Relaxed structures: Al(001) on SrF2(111) (fluorite structure)

The metal film is strained to fit the substrate, and the learned potential PET-MAD placed it. DFT then relaxed the substrate's upper half and the film's two nearest planes, with the rest of the film rigid.

The substrate's slab alone (48 F and 24 Sr atoms), relaxed in r2SCAN+rVV10:
72
Lattice="8.1506 0 0 0 14.1172 0 0 0 28.3255" pbc="T T F"
F 0.007 2.352 5.5
F 4.082 2.352 5.5
F 2.044 5.881 5.5
F 6.12 5.881 5.5
F 0.007 9.411 5.5
F 4.082 9.411 5.5
F 2.044 12.94 5.5
F 6.12 12.94 5.5
Sr 2.042 1.176 6.324
Sr 6.117 1.176 6.324
Sr 0.004 4.706 6.324
Sr 4.08 4.706 6.324
Sr 2.042 8.235 6.324
Sr 6.117 8.235 6.324
Sr 0.004 11.764 6.324
Sr 4.08 11.764 6.324
F 0.005 0.001 7.173
F 4.081 0.001 7.173
F 2.043 3.53 7.173
F 6.118 3.53 7.173
F 0.005 7.059 7.173
F 4.081 7.059 7.173
F 2.043 10.589 7.173
F 6.118 10.589 7.173
F 2.039 1.176 8.812
F 6.115 1.176 8.812
F 0.002 4.705 8.812
F 4.077 4.705 8.812
F 2.039 8.234 8.812
F 6.115 8.234 8.812
F 0.002 11.764 8.812
F 4.077 11.764 8.812
Sr 0 0 9.662
Sr 4.075 0 9.662
Sr 2.038 3.529 9.662
Sr 6.113 3.529 9.662
Sr 0 7.059 9.662
Sr 4.075 7.059 9.662
Sr 2.038 10.588 9.662
Sr 6.113 10.588 9.662
F 0.001 2.353 10.514
F 4.077 2.353 10.514
F 2.039 5.882 10.514
F 6.114 5.882 10.514
F 0.001 9.411 10.514
F 4.077 9.411 10.514
F 2.039 12.941 10.514
F 6.114 12.941 10.514
F 2.039 3.525 12.153
F 6.114 3.525 12.153
F 0.002 7.055 12.153
F 4.077 7.055 12.153
F 2.039 10.584 12.153
F 6.114 10.584 12.153
F 0.002 14.113 12.153
F 4.077 14.113 12.153
Sr -0.001 2.35 13.002
Sr 4.075 2.35 13.002
Sr 2.037 5.88 13.002
Sr 6.112 5.88 13.002
Sr -0.001 9.409 13.002
Sr 4.075 9.409 13.002
Sr 2.037 12.938 13.002
Sr 6.112 12.938 13.002
F 2.038 1.174 13.824
F 6.113 1.174 13.824
F 0 4.703 13.824
F 4.075 4.703 13.824
F 2.038 8.232 13.824
F 6.113 8.232 13.824
F 0 11.762 13.824
F 4.075 11.762 13.824

The strained film alone (60 Al atoms), relaxed in r2SCAN+rVV10:
60
Lattice="8.1506 0 0 0 14.1172 0 0 0 28.3255" pbc="T T F"
Al 2.554 0.176 15.922
Al 5.271 0.176 15.922
Al 7.988 0.176 15.922
Al 2.554 3 15.922
Al 5.271 3 15.922
Al 7.988 3 15.922
Al 2.554 5.823 15.922
Al 5.271 5.823 15.922
Al 7.988 5.823 15.922
Al 2.554 8.647 15.922
Al 5.271 8.647 15.922
Al 7.988 8.647 15.922
Al 2.554 11.47 15.922
Al 5.271 11.47 15.922
Al 7.988 11.47 15.922
Al 1.195 1.589 18.001
Al 3.912 1.589 18.001
Al 6.628 1.589 18.001
Al 1.195 4.413 18.001
Al 3.912 4.413 18.001
Al 6.628 4.413 18.001
Al 1.195 7.236 18.001
Al 3.912 7.236 18.001
Al 6.628 7.236 18.001
Al 1.195 10.059 18.001
Al 3.912 10.059 18.001
Al 6.628 10.059 18.001
Al 1.195 12.883 18.001
Al 3.912 12.883 18.001
Al 6.628 12.883 18.001
Al 2.553 0.18 20.09
Al 5.27 0.18 20.09
Al 7.987 0.18 20.09
Al 2.553 3.003 20.09
Al 5.27 3.003 20.09
Al 7.987 3.003 20.09
Al 2.553 5.827 20.09
Al 5.27 5.827 20.09
Al 7.987 5.827 20.09
Al 2.553 8.65 20.09
Al 5.27 8.65 20.09
Al 7.987 8.65 20.09
Al 2.553 11.474 20.09
Al 5.27 11.474 20.09
Al 7.987 11.474 20.09
Al 1.195 1.592 22.085
Al 3.912 1.592 22.085
Al 6.629 1.592 22.085
Al 1.195 4.415 22.085
Al 3.912 4.415 22.085
Al 6.629 4.415 22.085
Al 1.195 7.239 22.085
Al 3.912 7.239 22.085
Al 6.629 7.239 22.085
Al 1.195 10.062 22.085
Al 3.912 10.062 22.085
Al 6.629 10.062 22.085
Al 1.195 12.886 22.085
Al 3.912 12.886 22.085
Al 6.629 12.886 22.085
